Relaxed structures: I4/mmm In(101) on Fm-3m YSe(100)

5 cells of In(101) on 3 of YSe(100), with [1-3-1] along [001]; the film is strained by +3.7% and +0.1% in the plane and −3.0% along its normal. The learned potential PET-MAD placed the film on the substrate, for up to three pairs of terminations. DFT then relaxed up to 6 Å on each side of the interface, with the rest of the substrate held and the rest of the film rigid, and the same atoms of each slab alone.

The interface (In25Se15Y15), relaxed in r2SCAN+rVV10:
55
Lattice="4.0599 4.0599 0 -8.1197 4.0599 0 0 0 38.4" pbc="T T F"
Se -2.03 2.028 6.657
Se -6.09 6.088 6.657
Se -2.03 6.088 6.657
Y -4.06 4.057 7.055
Y 0 4.057 7.055
Y -4.06 8.117 7.055
Y -2.03 2.024 9.631
Y -6.09 6.083 9.631
Y -2.03 6.083 9.631
Se -4.061 4.055 9.777
Se -0.001 4.055 9.777
Se -4.061 8.115 9.777
Y 0 0 12.569
Se -2.03 2.03 12.569
Se 2.03 2.03 12.569
Y -4.06 4.06 12.569
Y 0 4.06 12.569
Se -2.03 6.09 12.569
Y -2.037 2.029 15.424
Y 2.028 2.03 15.425
Y -2.043 6.075 15.428
Se -4.074 4.048 15.541
Se -0.005 4.057 15.549
Se 4.058 4.059 15.547
Se -2.039 2.021 18.239
Se 2.061 2.06 18.236
Se -2.089 6.042 18.244
Y -4.133 3.989 18.714
Y 0.036 0.053 18.83
Y -0.004 4.049 18.781
In -0.438 2.314 21.462
In 2.604 3.315 21.543
In -6.164 4.068 21.477
In -2.901 4.821 21.529
In 0.194 5.791 21.469
In -2.35 2.968 24.025
In -4.857 5.513 24.047
In -1.641 6.257 24.04
In 0.084 0.602 24.065
In 0.823 3.889 24.07
In -0.029 0.271 26.988
In -2.465 2.707 26.988
In 0.783 3.519 26.988
In -4.901 5.143 26.988
In -1.653 5.955 26.988
In 1.347 1.611 29.541
In -4.337 3.235 29.541
In -1.089 4.047 29.541
In 2.159 4.859 29.541
In -3.525 6.483 29.541
In -0.521 2.163 32.192
In 2.727 2.975 32.192
In -6.205 3.787 32.192
In -2.957 4.599 32.192
In 0.291 5.411 32.192

The strained slab of I4/mmm In(101) alone (In25), relaxed in r2SCAN+rVV10:
25
Lattice="4.0599 4.0599 0 -8.1197 4.0599 0 0 0 24" pbc="T T F"
In -0.692 2.463 6.678
In 2.556 3.275 6.678
In -6.376 4.087 6.678
In -3.128 4.899 6.678
In 0.12 5.711 6.678
In -0.053 0.643 9.347
In -2.489 3.079 9.347
In 0.759 3.891 9.347
In -4.925 5.515 9.347
In -1.677 6.327 9.347
In -1.949 1.259 11.993
In 1.298 2.071 11.993
In -4.385 3.695 11.993
In -1.137 4.507 11.993
In -3.573 6.943 11.993
In -0.574 2.599 14.547
In 2.674 3.41 14.547
In -6.257 4.222 14.547
In -3.01 5.034 14.547
In 0.238 5.846 14.547
In -0.005 0.714 17.198
In -2.441 3.15 17.198
In 0.807 3.962 17.198
In -4.877 5.586 17.198
In -1.629 6.398 17.198
